Relaxed crystal structures

Hf2Ni3Al5 (Cmc21), relaxed in r2SCAN:
{"group": "Cmc2_1", "cell": {"a": 3.982, "b": 23.62, "c": 6.316}, "sites": [["Hf", "4a", 0, 0.0217, 0], ["Hf", "4a", 0, 0.3271, 0.043], ["Ni", "4a", 0, 0.1084, 0.7481], ["Ni", "4a", 0, 0.2737, 0.5552], ["Ni", "4a", 0, 0.4532, 0.7774], ["Al", "4a", 0, 0.0975, 0.3638], ["Al", "4a", 0, 0.2076, 0.8459], ["Al", "4a", 0, 0.2127, 0.2562], ["Al", "4a", 0, 0.3753, 0.5157], ["Al", "4a", 0, 0.4466, 0.1673]]}

ScHfAlSi2 (Imm2), relaxed in r2SCAN:
{"group": "Imm2", "cell": {"a": 3.855, "b": 5.575, "c": 7.887}, "sites": [["Hf", "2a", 0, 0, 0.292], ["Sc", "2a", 0, 0, 0.7112], ["Al", "2b", 0, 0.5, 0.5011], ["Si", "4d", 0, 0.2886, 0.0018]]}

Hf2Ni3Al5 (Fm-3m), relaxed in r2SCAN:
{"group": "Fm-3m", "cell": {"a": 12.062}, "sites": [["Hf", "24e", 0.2091, 0, 0], ["Ni", "32f", 0.1712, 0.1712, 0.1712], ["Ni", "4b", 0.5, 0.5, 0.5], ["Al", "32f", 0.3742, 0.3742, 0.3742], ["Al", "24d", 0, 0.25, 0.25], ["Al", "4a", 0, 0, 0]]}
